Relaxed structures from a DFT study of an adlayer of atomic Si on Mo(111)

They can include metastable forms and reference structures, such as a clean host or a free molecule. Learned potentials proposed many of the starting structures, and made any amorphous part.

A slab (Mo84Si21), relaxed in rev-vdW-DF2 with the first 42 atoms held:
105
Lattice="11.7814 0 0 -5.8907 10.203 0 0 0 27.5" pbc="T T F"
Mo 9.257 0.486 6
Mo 1.683 1.943 6
Mo 5.891 3.401 6
Mo -1.683 4.859 6
Mo 2.525 6.316 6
Mo 6.732 7.774 6
Mo -0.841 9.231 6
Mo 6.732 0.972 6.909
Mo -0.841 2.429 6.909
Mo 3.366 3.887 6.909
Mo 7.574 5.344 6.909
Mo 0 6.802 6.909
Mo 4.208 8.26 6.909
Mo -3.366 9.717 6.909
Mo 0 0 7.818
Mo 4.208 1.458 7.818
Mo 8.415 2.915 7.818
Mo 0.842 4.373 7.818
Mo 5.049 5.83 7.818
Mo -2.525 7.288 7.818
Mo 1.683 8.745 7.818
Mo 9.257 0.486 8.727
Mo 1.683 1.943 8.727
Mo 5.891 3.401 8.727
Mo -1.683 4.859 8.727
Mo 2.525 6.316 8.727
Mo 6.732 7.774 8.727
Mo -0.841 9.231 8.727
Mo 6.732 0.972 9.636
Mo -0.841 2.429 9.636
Mo 3.366 3.887 9.636
Mo 7.574 5.344 9.636
Mo 0 6.802 9.636
Mo 4.208 8.26 9.636
Mo -3.366 9.717 9.636
Mo 0 0 10.545
Mo 4.208 1.458 10.545
Mo 8.415 2.915 10.545
Mo 0.842 4.373 10.545
Mo 5.049 5.83 10.545
Mo -2.525 7.288 10.545
Mo 1.683 8.745 10.545
Mo 9.26 0.483 11.455
Mo 1.691 1.945 11.5
Mo 5.881 3.395 11.455
Mo -1.677 4.864 11.461
Mo 2.529 6.313 11.457
Mo 6.739 7.779 11.461
Mo -0.85 9.236 11.491
Mo 0.006 6.795 12.329
Mo 6.719 0.968 12.382
Mo -0.856 2.43 12.368
Mo 3.369 3.888 12.376
Mo 7.582 5.346 12.351
Mo 4.213 8.258 12.385
Mo -3.366 9.712 12.368
Mo -0.002 0.001 13.291
Mo 4.205 1.437 13.342
Mo 8.398 2.923 13.254
Mo 0.854 4.355 13.311
Mo 5.058 5.837 13.286
Mo -2.513 7.285 13.319
Mo 1.671 8.757 13.28
Mo 9.236 0.469 14.107
Mo 5.89 3.412 14.127
Mo -1.66 4.88 14.147
Mo 2.554 6.322 14.108
Mo 6.731 7.762 14.115
Mo 1.669 1.957 14.204
Mo -0.843 9.223 14.215
Mo -0.894 2.461 15.031
Mo 0.028 6.827 14.987
Mo 3.386 3.879 15.089
Mo 7.586 5.303 15.109
Mo -3.371 9.701 15.065
Mo 6.743 0.967 15.166
Mo 4.191 8.28 15.195
Mo 8.37 2.938 15.918
Mo 11.763 0.027 16.004
Mo 4.192 1.449 15.967
Mo 0.859 4.421 16.105
Mo 5.135 5.902 16.08
Mo -2.517 7.17 16.093
Mo 1.643 8.655 16.059
Si 9.154 0.461 16.607
Si 2.591 6.238 16.573
Si 6.792 7.869 16.597
Si 5.653 3.544 16.672
Si -1.631 4.671 16.735
Si 0.264 2.283 17.277
Si 2.059 0.594 17.444
Si 2.671 2.959 17.447
Si -0.19 6.758 17.431
Si -2.104 9.283 17.389
Si 5.984 0.017 17.473
Si 7.78 5.626 17.69
Si 6.931 2.164 18.009
Si 3.138 8.108 18.109
Si 5.308 9.112 18.267
Si 10.383 1.153 18.53
Si 3.91 5.807 18.497
Si 8.853 3.619 18.554
Si 6.013 6.799 18.743
Si 0.897 8.424 18.809
Si 1.868 4.598 18.933

A slab (Mo84Si21), relaxed in rev-vdW-DF2 with the first 42 atoms held:
105
Lattice="11.7814 0 0 -5.8907 10.203 0 0 0 27.5" pbc="T T F"
Mo 9.257 0.486 6
Mo 1.683 1.943 6
Mo 5.891 3.401 6
Mo -1.683 4.859 6
Mo 2.525 6.316 6
Mo 6.732 7.774 6
Mo -0.841 9.231 6
Mo 6.732 0.972 6.909
Mo -0.841 2.429 6.909
Mo 3.366 3.887 6.909
Mo 7.574 5.344 6.909
Mo 0 6.802 6.909
Mo 4.208 8.26 6.909
Mo -3.366 9.717 6.909
Mo 0 0 7.818
Mo 4.208 1.458 7.818
Mo 8.415 2.915 7.818
Mo 0.842 4.373 7.818
Mo 5.049 5.83 7.818
Mo -2.525 7.288 7.818
Mo 1.683 8.745 7.818
Mo 9.257 0.486 8.727
Mo 1.683 1.943 8.727
Mo 5.891 3.401 8.727
Mo -1.683 4.859 8.727
Mo 2.525 6.316 8.727
Mo 6.732 7.774 8.727
Mo -0.841 9.231 8.727
Mo 6.732 0.972 9.636
Mo -0.841 2.429 9.636
Mo 3.366 3.887 9.636
Mo 7.574 5.344 9.636
Mo 0 6.802 9.636
Mo 4.208 8.26 9.636
Mo -3.366 9.717 9.636
Mo 0 0 10.545
Mo 4.208 1.458 10.545
Mo 8.415 2.915 10.545
Mo 0.842 4.373 10.545
Mo 5.049 5.83 10.545
Mo -2.525 7.288 10.545
Mo 1.683 8.745 10.545
Mo 9.257 0.485 11.458
Mo 1.69 1.947 11.506
Mo 5.883 3.392 11.458
Mo -1.676 4.854 11.457
Mo 2.53 6.32 11.458
Mo 6.734 7.782 11.464
Mo -0.845 9.238 11.464
Mo 7.571 5.346 12.323
Mo 0.007 6.799 12.334
Mo 6.724 0.973 12.367
Mo -0.852 2.427 12.367
Mo 3.373 3.895 12.381
Mo 4.216 8.268 12.398
Mo -3.366 9.711 12.399
Mo 0.006 0 13.305
Mo 4.199 1.445 13.341
Mo 8.407 2.905 13.276
Mo 0.853 4.374 13.309
Mo 5.054 5.834 13.28
Mo -2.514 7.273 13.29
Mo 1.681 8.759 13.292
Mo 9.256 0.472 14.114
Mo 5.89 3.395 14.118
Mo -1.674 4.862 14.143
Mo 2.562 6.346 14.119
Mo 6.725 7.772 14.15
Mo -0.839 9.232 14.135
Mo 1.677 1.949 14.212
Mo -0.858 2.453 15.018
Mo 7.571 5.32 14.973
Mo 0.03 6.843 15.03
Mo 3.378 3.895 15.097
Mo -3.391 9.677 15.128
Mo 6.755 0.978 15.153
Mo 4.224 8.26 15.203
Mo 0.852 4.454 16.034
Mo -2.532 7.21 15.998
Mo 11.752 0.045 16.058
Mo 4.208 1.446 16.056
Mo 8.389 2.961 16.076
Mo 5.155 5.842 16.058
Mo 1.62 8.761 16.128
Si 9.202 0.492 16.563
Si 5.809 3.363 16.613
Si 2.61 6.272 16.585
Si -1.606 4.775 16.698
Si 6.718 7.83 16.73
Si -1.162 9.17 16.672
Si 0.207 2.368 17.302
Si 2.097 0.745 17.402
Si 7.865 5.585 17.43
Si 2.662 3.118 17.462
Si -0.222 6.882 17.512
Si 6.2 0.595 17.716
Si 9.696 2.262 18.284
Si 3.117 8.389 18.299
Si 3.995 6.177 18.525
Si 7.283 2.641 18.579
Si 5.961 4.812 18.587
Si -4.958 9.307 18.625
Si 4.615 10.17 18.561
Si 1.877 4.971 18.76
Si 0.809 8.675 18.785

A slab (Mo84Si28), relaxed in rev-vdW-DF2 with the first 42 atoms held:
112
Lattice="11.7814 0 0 -5.8907 10.203 0 0 0 27.5" pbc="T T F"
Mo 9.257 0.486 6
Mo 1.683 1.943 6
Mo 5.891 3.401 6
Mo -1.683 4.859 6
Mo 2.525 6.316 6
Mo 6.732 7.774 6
Mo -0.841 9.231 6
Mo 6.732 0.972 6.909
Mo -0.841 2.429 6.909
Mo 3.366 3.887 6.909
Mo 7.574 5.344 6.909
Mo 0 6.802 6.909
Mo 4.208 8.26 6.909
Mo -3.366 9.717 6.909
Mo 0 0 7.818
Mo 4.208 1.458 7.818
Mo 8.415 2.915 7.818
Mo 0.842 4.373 7.818
Mo 5.049 5.83 7.818
Mo -2.525 7.288 7.818
Mo 1.683 8.745 7.818
Mo 9.257 0.486 8.727
Mo 1.683 1.943 8.727
Mo 5.891 3.401 8.727
Mo -1.683 4.859 8.727
Mo 2.525 6.316 8.727
Mo 6.732 7.774 8.727
Mo -0.841 9.231 8.727
Mo 6.732 0.972 9.636
Mo -0.841 2.429 9.636
Mo 3.366 3.887 9.636
Mo 7.574 5.344 9.636
Mo 0 6.802 9.636
Mo 4.208 8.26 9.636
Mo -3.366 9.717 9.636
Mo 0 0 10.545
Mo 4.208 1.458 10.545
Mo 8.415 2.915 10.545
Mo 0.842 4.373 10.545
Mo 5.049 5.83 10.545
Mo -2.525 7.288 10.545
Mo 1.683 8.745 10.545
Mo 9.264 0.491 11.449
Mo 1.694 1.946 11.516
Mo 5.88 3.399 11.468
Mo -1.677 4.852 11.461
Mo 2.521 6.306 11.457
Mo 6.739 7.774 11.46
Mo -0.847 9.239 11.458
Mo 6.721 0.979 12.329
Mo 4.213 8.259 12.345
Mo -0.835 2.425 12.373
Mo 3.37 3.887 12.405
Mo 7.572 5.346 12.366
Mo 0.009 6.788 12.359
Mo -3.36 9.713 12.382
Mo 0.025 0.001 13.319
Mo 8.395 2.925 13.271
Mo 0.851 4.364 13.33
Mo 5.057 5.83 13.282
Mo -2.514 7.264 13.275
Mo 1.678 8.743 13.267
Mo 4.192 1.474 13.35
Mo 9.252 0.484 14.097
Mo 5.894 3.425 14.147
Mo -1.696 4.858 14.113
Mo 2.535 6.332 14.126
Mo 6.751 7.761 14.126
Mo -0.833 9.23 14.108
Mo 1.702 1.933 14.276
Mo 6.728 0.968 14.997
Mo -0.867 2.413 15.023
Mo 4.178 8.27 15.037
Mo -3.323 9.71 15.041
Mo 0.029 6.814 15.119
Mo 3.357 3.916 15.157
Mo 7.597 5.343 15.198
Mo 8.402 2.906 16.111
Mo 0.791 4.381 16.055
Mo 5.099 5.937 16.106
Mo -2.455 7.231 16.104
Mo 1.685 8.759 16.057
Mo 5.865 10.09 16.144
Mo 4.341 1.523 16.283
Si 9.273 0.521 16.577
Si 5.918 3.589 16.627
Si -1.71 4.794 16.596
Si 2.607 6.208 16.648
Si 6.907 7.763 16.599
Si -0.89 9.19 16.576
Si 2.175 0.621 17.266
Si 0.259 2.152 17.254
Si 6.922 1.029 17.45
Si 2.563 3.077 17.52
Si 4.044 8.267 17.515
Si 0.429 6.818 17.665
Si 7.713 5.433 17.884
Si 9.711 2.663 18.413
Si 4.338 5.04 18.434
Si -2.747 8.493 18.416
Si -0.327 4.32 18.628
Si 0.964 9.1 18.603
Si -5.115 9.151 18.635
Si 4.685 0.133 18.727
Si 10.586 0.377 18.672
Si 4.941 2.636 18.722
Si 7.392 3.145 18.74
Si -1.94 6.269 18.69
Si 5.891 6.791 18.695
Si 2.351 6.202 19.175
Si 3.05 8.529 19.747
Si 1.793 3.9 19.757

A slab (Mo84Si28), relaxed in rev-vdW-DF2 with the first 42 atoms held:
112
Lattice="11.7814 0 0 -5.8907 10.203 0 0 0 27.5" pbc="T T F"
Mo 9.257 0.486 6
Mo 1.683 1.943 6
Mo 5.891 3.401 6
Mo -1.683 4.859 6
Mo 2.525 6.316 6
Mo 6.732 7.774 6
Mo -0.841 9.231 6
Mo 6.732 0.972 6.909
Mo -0.841 2.429 6.909
Mo 3.366 3.887 6.909
Mo 7.574 5.344 6.909
Mo 0 6.802 6.909
Mo 4.208 8.26 6.909
Mo -3.366 9.717 6.909
Mo 0 0 7.818
Mo 4.208 1.458 7.818
Mo 8.415 2.915 7.818
Mo 0.842 4.373 7.818
Mo 5.049 5.83 7.818
Mo -2.525 7.288 7.818
Mo 1.683 8.745 7.818
Mo 9.257 0.486 8.727
Mo 1.683 1.943 8.727
Mo 5.891 3.401 8.727
Mo -1.683 4.859 8.727
Mo 2.525 6.316 8.727
Mo 6.732 7.774 8.727
Mo -0.841 9.231 8.727
Mo 6.732 0.972 9.636
Mo -0.841 2.429 9.636
Mo 3.366 3.887 9.636
Mo 7.574 5.344 9.636
Mo 0 6.802 9.636
Mo 4.208 8.26 9.636
Mo -3.366 9.717 9.636
Mo 0 0 10.545
Mo 4.208 1.458 10.545
Mo 8.415 2.915 10.545
Mo 0.842 4.373 10.545
Mo 5.049 5.83 10.545
Mo -2.525 7.288 10.545
Mo 1.683 8.745 10.545
Mo 1.69 1.931 11.448
Mo 9.242 0.492 11.461
Mo 5.896 3.402 11.467
Mo -1.679 4.865 11.456
Mo 2.542 6.331 11.458
Mo 6.736 7.777 11.466
Mo -0.841 9.213 11.476
Mo -0.848 2.436 12.348
Mo 3.382 3.886 12.339
Mo 6.722 0.953 12.419
Mo 7.574 5.348 12.375
Mo -0.001 6.796 12.373
Mo 4.203 8.287 12.351
Mo -3.363 9.694 12.374
Mo 11.751 0.016 13.288
Mo 4.214 1.429 13.269
Mo 8.419 2.923 13.296
Mo 0.883 4.38 13.287
Mo 5.093 5.862 13.289
Mo -2.523 7.266 13.338
Mo 1.651 8.723 13.333
Mo 9.244 0.534 14.122
Mo 1.692 1.916 14.085
Mo 5.933 3.393 14.132
Mo -1.705 4.864 14.105
Mo 2.542 6.34 14.123
Mo 6.72 7.775 14.127
Mo -0.863 9.181 14.166
Mo 3.557 3.943 14.956
Mo -0.729 2.593 15.077
Mo 4.181 8.316 15.062
Mo -3.431 9.716 15.092
Mo 6.66 0.974 15.192
Mo 7.544 5.311 15.186
Mo 0.014 6.564 15.195
Mo 11.64 0.098 16.081
Mo 4.084 1.547 16.053
Mo 8.417 2.811 16.119
Mo 5.015 5.88 16.232
Mo 1.48 8.638 16.154
Si 1.674 3.041 16.276
Mo -2.623 7.356 16.255
Si 2.289 5.612 16.504
Si 9.059 0.241 16.561
Si -1.88 4.886 16.621
Si 6.647 7.976 16.556
Si -0.977 9.376 16.617
Si 5.891 3.377 16.684
Si 1.915 0.79 17.327
Si 3.684 7.759 17.435
Si -0.957 2.365 17.529
Mo 0.346 4.503 17.62
Si 7.441 5.9 17.704
Si -0.001 7.048 17.714
Si 0.902 10.018 18.28
Si 4.01 2.676 18.39
Si -3.012 8.95 18.4
Si 8.298 1.564 18.499
Si 10.401 0.352 18.635
Si 8.125 3.825 18.612
Si 4.168 5.04 18.587
Si 6.349 9.135 18.634
Si 4.558 0.414 18.693
Si 1.615 2.63 18.895
Si 5.646 6.824 18.893
Si -2.01 6.924 18.919
Si 1.97 8.066 19.007
Si 1.933 5.673 19.231
Si -1.517 4.625 19.344
Si 0.576 4.161 20.433

A slab (Mo84Si28), relaxed in rev-vdW-DF2 with the first 42 atoms held:
112
Lattice="11.7814 0 0 -5.8907 10.203 0 0 0 27.5" pbc="T T F"
Mo 9.257 0.486 6
Mo 1.683 1.943 6
Mo 5.891 3.401 6
Mo -1.683 4.859 6
Mo 2.525 6.316 6
Mo 6.732 7.774 6
Mo -0.841 9.231 6
Mo 6.732 0.972 6.909
Mo -0.841 2.429 6.909
Mo 3.366 3.887 6.909
Mo 7.574 5.344 6.909
Mo 0 6.802 6.909
Mo 4.208 8.26 6.909
Mo -3.366 9.717 6.909
Mo 0 0 7.818
Mo 4.208 1.458 7.818
Mo 8.415 2.915 7.818
Mo 0.842 4.373 7.818
Mo 5.049 5.83 7.818
Mo -2.525 7.288 7.818
Mo 1.683 8.745 7.818
Mo 9.257 0.486 8.727
Mo 1.683 1.943 8.727
Mo 5.891 3.401 8.727
Mo -1.683 4.859 8.727
Mo 2.525 6.316 8.727
Mo 6.732 7.774 8.727
Mo -0.841 9.231 8.727
Mo 6.732 0.972 9.636
Mo -0.841 2.429 9.636
Mo 3.366 3.887 9.636
Mo 7.574 5.344 9.636
Mo 0 6.802 9.636
Mo 4.208 8.26 9.636
Mo -3.366 9.717 9.636
Mo 0 0 10.545
Mo 4.208 1.458 10.545
Mo 8.415 2.915 10.545
Mo 0.842 4.373 10.545
Mo 5.049 5.83 10.545
Mo -2.525 7.288 10.545
Mo 1.683 8.745 10.545
Mo 9.262 0.491 11.457
Mo 1.692 1.941 11.508
Mo 5.887 3.399 11.461
Mo -1.681 4.855 11.463
Mo 2.521 6.319 11.463
Mo 6.741 7.779 11.46
Mo -0.848 9.231 11.469
Mo 6.719 0.967 12.34
Mo 4.216 8.273 12.342
Mo -0.835 2.433 12.386
Mo 3.371 3.897 12.37
Mo 7.573 5.34 12.36
Mo 0.009 6.792 12.369
Mo -3.365 9.708 12.389
Mo 0.013 0.015 13.313
Mo 4.204 1.445 13.325
Mo 8.408 2.909 13.29
Mo 0.843 4.372 13.313
Mo 5.058 5.846 13.277
Mo -2.516 7.268 13.298
Mo 1.681 8.744 13.286
Mo 9.247 0.493 14.132
Mo 5.894 3.406 14.128
Mo -1.693 4.861 14.128
Mo 2.538 6.341 14.145
Mo 6.745 7.748 14.129
Mo 1.695 1.942 14.247
Mo -0.847 9.209 14.153
Mo 6.737 0.929 15.014
Mo 3.383 3.887 14.985
Mo 4.221 8.322 15.005
Mo -0.874 2.416 15.104
Mo 7.571 5.317 15.121
Mo 0.011 6.85 15.118
Mo -3.362 9.698 15.063
Mo 0.009 0.022 16.087
Mo 8.329 2.89 16.108
Mo 0.778 4.408 16.061
Mo 1.72 8.76 16.147
Mo 4.321 1.38 16.205
Mo 5.042 5.926 16.168
Mo -2.548 7.174 16.181
Si 5.77 3.534 16.584
Si -1.717 4.653 16.597
Si 2.536 6.151 16.634
Si 6.773 7.833 16.61
Si -0.872 9.057 16.649
Si 9.329 0.564 16.661
Si 2.614 3.023 17.193
Si 2.143 0.657 17.33
Si 4.018 8.165 17.416
Si 7.019 1.066 17.45
Si 0.253 2.284 17.455
Si -0.233 6.352 17.614
Si 7.338 5.435 17.681
Si 4.072 4.817 18.413
Si -2.873 8.318 18.521
Si -5.078 9.231 18.582
Si 0.623 9.334 18.627
Si 4.327 0.153 18.709
Si 4.854 2.534 18.654
Si 7.212 3.198 18.685
Si 9.529 3.457 18.663
Si 1.614 4.941 18.735
Si 1.948 7.453 18.722
Si 10.553 0.249 18.783
Si -2.25 6.018 18.81
Si 5.576 6.633 18.82
Si -0.459 2.354 19.736
Si 4.021 8.278 19.819

A slab (Mo84Si28), relaxed in rev-vdW-DF2 with the first 42 atoms held:
112
Lattice="11.7814 0 0 -5.8907 10.203 0 0 0 27.5" pbc="T T F"
Mo 9.257 0.486 6
Mo 1.683 1.943 6
Mo 5.891 3.401 6
Mo -1.683 4.859 6
Mo 2.525 6.316 6
Mo 6.732 7.774 6
Mo -0.841 9.231 6
Mo 6.732 0.972 6.909
Mo -0.841 2.429 6.909
Mo 3.366 3.887 6.909
Mo 7.574 5.344 6.909
Mo 0 6.802 6.909
Mo 4.208 8.26 6.909
Mo -3.366 9.717 6.909
Mo 0 0 7.818
Mo 4.208 1.458 7.818
Mo 8.415 2.915 7.818
Mo 0.842 4.373 7.818
Mo 5.049 5.83 7.818
Mo -2.525 7.288 7.818
Mo 1.683 8.745 7.818
Mo 9.257 0.486 8.727
Mo 1.683 1.943 8.727
Mo 5.891 3.401 8.727
Mo -1.683 4.859 8.727
Mo 2.525 6.316 8.727
Mo 6.732 7.774 8.727
Mo -0.841 9.231 8.727
Mo 6.732 0.972 9.636
Mo -0.841 2.429 9.636
Mo 3.366 3.887 9.636
Mo 7.574 5.344 9.636
Mo 0 6.802 9.636
Mo 4.208 8.26 9.636
Mo -3.366 9.717 9.636
Mo 0 0 10.545
Mo 4.208 1.458 10.545
Mo 8.415 2.915 10.545
Mo 0.842 4.373 10.545
Mo 5.049 5.83 10.545
Mo -2.525 7.288 10.545
Mo 1.683 8.745 10.545
Mo 9.262 0.489 11.462
Mo 1.699 1.939 11.512
Mo 5.882 3.394 11.459
Mo -1.677 4.856 11.456
Mo 2.515 6.324 11.46
Mo 6.735 7.782 11.458
Mo -0.844 9.23 11.471
Mo 6.723 0.972 12.325
Mo 7.576 5.339 12.337
Mo -0.835 2.43 12.372
Mo 3.368 3.89 12.393
Mo 0.008 6.796 12.401
Mo 4.211 8.273 12.359
Mo -3.36 9.705 12.383
Mo 0.014 0.007 13.318
Mo 4.193 1.451 13.345
Mo 8.409 2.91 13.288
Mo 0.852 4.361 13.296
Mo 5.041 5.852 13.269
Mo -2.516 7.272 13.287
Mo 1.683 8.754 13.299
Mo 9.242 0.49 14.137
Mo 5.887 3.414 14.125
Mo -1.679 4.859 14.108
Mo 2.534 6.341 14.119
Mo 6.732 7.757 14.109
Mo 1.708 1.936 14.238
Mo -0.845 9.212 14.153
Mo 6.719 0.968 14.956
Mo 7.541 5.324 15.026
Mo -0.892 2.414 15.077
Mo 3.398 3.896 15.094
Mo 4.186 8.326 15.117
Mo -3.335 9.704 15.105
Mo 0.024 6.838 15.172
Mo 0.857 4.361 16.008
Mo -5.83 10.187 16.021
Mo 8.386 2.955 16.138
Mo 5.024 5.927 16.084
Mo -2.586 7.167 16.114
Mo 4.314 1.386 16.239
Mo 1.723 8.826 16.208
Si 5.895 3.523 16.602
Si -1.562 4.802 16.563
Si 2.451 6.231 16.602
Si 6.753 7.805 16.586
Si 9.416 0.584 16.674
Si -0.873 8.987 16.652
Si 6.995 1.044 17.341
Si 2.138 0.596 17.382
Si 0.169 2.194 17.35
Si 2.664 3.011 17.382
Si 7.534 5.447 17.534
Si 3.98 8.012 17.639
Si 0.379 5.718 18.139
Si 4.402 4.683 18.291
Si -2.841 8.344 18.467
Si 9.252 3.736 18.607
Si -1.942 6.127 18.628
Si 4.578 -0.001 18.697
Si 5.165 2.388 18.731
Si 5.757 6.618 18.736
Si -5.222 9.089 18.662
Si 1.981 7.342 18.762
Si 10.413 0.229 18.905
Si 1.003 9.439 18.903
Si 1.204 3.728 19.107
Si 7.56 2.277 19.348
Si -0.736 2.447 19.633
Si 8.453 0.31 20.369

A slab (Mo84Si28), relaxed in rev-vdW-DF2 with the first 42 atoms held:
112
Lattice="11.7814 0 0 -5.8907 10.203 0 0 0 27.5" pbc="T T F"
Mo 9.257 0.486 6
Mo 1.683 1.943 6
Mo 5.891 3.401 6
Mo -1.683 4.859 6
Mo 2.525 6.316 6
Mo 6.732 7.774 6
Mo -0.841 9.231 6
Mo 6.732 0.972 6.909
Mo -0.841 2.429 6.909
Mo 3.366 3.887 6.909
Mo 7.574 5.344 6.909
Mo 0 6.802 6.909
Mo 4.208 8.26 6.909
Mo -3.366 9.717 6.909
Mo 0 0 7.818
Mo 4.208 1.458 7.818
Mo 8.415 2.915 7.818
Mo 0.842 4.373 7.818
Mo 5.049 5.83 7.818
Mo -2.525 7.288 7.818
Mo 1.683 8.745 7.818
Mo 9.257 0.486 8.727
Mo 1.683 1.943 8.727
Mo 5.891 3.401 8.727
Mo -1.683 4.859 8.727
Mo 2.525 6.316 8.727
Mo 6.732 7.774 8.727
Mo -0.841 9.231 8.727
Mo 6.732 0.972 9.636
Mo -0.841 2.429 9.636
Mo 3.366 3.887 9.636
Mo 7.574 5.344 9.636
Mo 0 6.802 9.636
Mo 4.208 8.26 9.636
Mo -3.366 9.717 9.636
Mo 0 0 10.545
Mo 4.208 1.458 10.545
Mo 8.415 2.915 10.545
Mo 0.842 4.373 10.545
Mo 5.049 5.83 10.545
Mo -2.525 7.288 10.545
Mo 1.683 8.745 10.545
Mo 9.264 0.493 11.461
Mo 1.691 1.937 11.516
Mo 5.886 3.397 11.463
Mo -1.682 4.848 11.456
Mo 2.516 6.314 11.454
Mo 6.734 7.784 11.457
Mo -0.844 9.233 11.466
Mo 6.723 0.974 12.332
Mo 7.573 5.345 12.341
Mo 4.206 8.274 12.346
Mo -0.834 2.43 12.389
Mo 3.366 3.882 12.388
Mo 0.007 6.797 12.384
Mo -3.361 9.711 12.385
Mo 0.009 0.013 13.335
Mo 4.211 1.449 13.338
Mo 8.405 2.92 13.309
Mo 0.839 4.365 13.303
Mo 5.041 5.849 13.266
Mo -2.508 7.272 13.276
Mo 1.682 8.736 13.289
Mo 9.262 0.472 14.138
Mo 5.901 3.408 14.143
Mo -1.683 4.865 14.108
Mo 2.531 6.327 14.121
Mo 6.72 7.774 14.109
Mo -0.836 9.215 14.146
Mo 1.689 1.911 14.274
Mo 6.8 0.943 14.974
Mo 3.398 3.902 15.034
Mo 7.539 5.369 15.027
Mo -3.361 9.689 15.042
Mo -0.926 2.42 15.09
Mo 4.177 8.291 15.066
Mo 0.034 6.841 15.198
Mo 0.852 4.363 16.014
Mo 5.024 5.95 16.115
Mo -2.552 7.202 16.104
Mo 4.345 1.403 16.201
Mo 8.31 3.089 16.239
Mo 1.705 8.772 16.165
Mo 5.815 10.135 16.228
Si 5.772 3.601 16.626
Si -1.584 4.818 16.562
Si 2.524 6.212 16.607
Si 6.815 7.777 16.579
Si -0.87 9.051 16.637
Si 9.271 0.712 16.66
Si 2.619 2.906 17.226
Si 2.158 0.541 17.284
Si 6.786 1.124 17.35
Si 0.211 2.219 17.363
Si 7.535 5.415 17.544
Si 4.078 8.23 17.552
Si 0.237 6.098 17.871
Si -2.799 8.471 18.42
Si 3.922 5 18.502
Si 4.57 0.171 18.694
Si 4.877 2.657 18.7
Si 9.512 3.765 18.666
Si -2.038 6.207 18.653
Si 5.717 6.545 18.684
Si 0.898 9.325 18.719
Si 10.926 0.361 18.832
Si 1.443 4.218 18.819
Si 2.14 7.316 18.796
Si 6.622 8.835 18.77
Si 7.449 2.712 19.026
Si 8.591 0.577 19.188
Si -0.372 2.635 19.699

A slab (Mo84Si28), relaxed in rev-vdW-DF2 with the first 42 atoms held:
112
Lattice="11.7814 0 0 -5.8907 10.203 0 0 0 27.5" pbc="T T F"
Mo 9.257 0.486 6
Mo 1.683 1.943 6
Mo 5.891 3.401 6
Mo -1.683 4.859 6
Mo 2.525 6.316 6
Mo 6.732 7.774 6
Mo -0.841 9.231 6
Mo 6.732 0.972 6.909
Mo -0.841 2.429 6.909
Mo 3.366 3.887 6.909
Mo 7.574 5.344 6.909
Mo 0 6.802 6.909
Mo 4.208 8.26 6.909
Mo -3.366 9.717 6.909
Mo 0 0 7.818
Mo 4.208 1.458 7.818
Mo 8.415 2.915 7.818
Mo 0.842 4.373 7.818
Mo 5.049 5.83 7.818
Mo -2.525 7.288 7.818
Mo 1.683 8.745 7.818
Mo 9.257 0.486 8.727
Mo 1.683 1.943 8.727
Mo 5.891 3.401 8.727
Mo -1.683 4.859 8.727
Mo 2.525 6.316 8.727
Mo 6.732 7.774 8.727
Mo -0.841 9.231 8.727
Mo 6.732 0.972 9.636
Mo -0.841 2.429 9.636
Mo 3.366 3.887 9.636
Mo 7.574 5.344 9.636
Mo 0 6.802 9.636
Mo 4.208 8.26 9.636
Mo -3.366 9.717 9.636
Mo 0 0 10.545
Mo 4.208 1.458 10.545
Mo 8.415 2.915 10.545
Mo 0.842 4.373 10.545
Mo 5.049 5.83 10.545
Mo -2.525 7.288 10.545
Mo 1.683 8.745 10.545
Mo 9.268 0.483 11.457
Mo 1.683 1.942 11.463
Mo 5.892 3.406 11.493
Mo -1.689 4.859 11.46
Mo 2.535 6.319 11.451
Mo 6.738 7.775 11.503
Mo -0.851 9.237 11.461
Mo -0.013 6.802 12.329
Mo 6.729 0.968 12.357
Mo -0.845 2.419 12.399
Mo 3.371 3.893 12.358
Mo 7.577 5.347 12.378
Mo 4.216 8.252 12.384
Mo -3.358 9.728 12.371
Mo 4.211 1.481 13.298
Mo 8.408 2.899 13.282
Mo 0.841 4.371 13.261
Mo 5.065 5.825 13.324
Mo -2.529 7.293 13.317
Mo 1.676 8.74 13.262
Mo -5.873 10.191 13.313
Mo 9.255 0.473 14.106
Mo 1.676 1.95 14.127
Mo -1.67 4.853 14.125
Mo 2.516 6.327 14.092
Mo -0.842 9.232 14.125
Mo 5.897 3.403 14.213
Mo 6.747 7.796 14.228
Mo -0.009 6.783 15.041
Mo 6.71 0.964 15.064
Mo -0.832 2.416 15.133
Mo 3.329 3.902 15.083
Mo 7.622 5.344 15.057
Mo 4.212 8.285 15.121
Mo -3.346 9.743 15.099
Mo 8.415 2.853 16.043
Mo 0.844 4.412 16.045
Mo 5.063 5.889 16.013
Mo 1.625 8.699 16.048
Mo -0.003 0.018 16.127
Mo 4.218 1.538 16.055
Mo -2.429 7.308 16.136
Si 9.197 0.443 16.569
Si 1.693 1.988 16.624
Si -1.667 4.707 16.624
Si 2.572 6.37 16.556
Si -0.883 9.407 16.613
Si 6.659 4.159 17.24
Si 7.267 6.535 17.309
Si 4.227 3.942 17.423
Si -4.065 8.933 17.413
Si 6.63 1.51 17.548
Si 5.385 8.037 17.507
Si 0.255 6.837 17.557
Si 3.487 0.863 18.338
Si 0.181 3.26 18.28
Si 2.971 8.566 18.317
Si 9.527 2.802 18.407
Si 0.752 0.913 18.628
Si 1.555 5.177 18.644
Si -2.24 6.051 18.604
Si 3.825 6.169 18.642
Si 0.75 9.37 18.571
Si 10.203 0.425 18.708
Si -1.511 8.281 18.705
Si 5.072 2.506 19.054
Si 7.177 5.208 19.367
Si -3.539 9.519 19.709
Si 5.706 7.115 19.851
Si -2.525 4.373 20.276
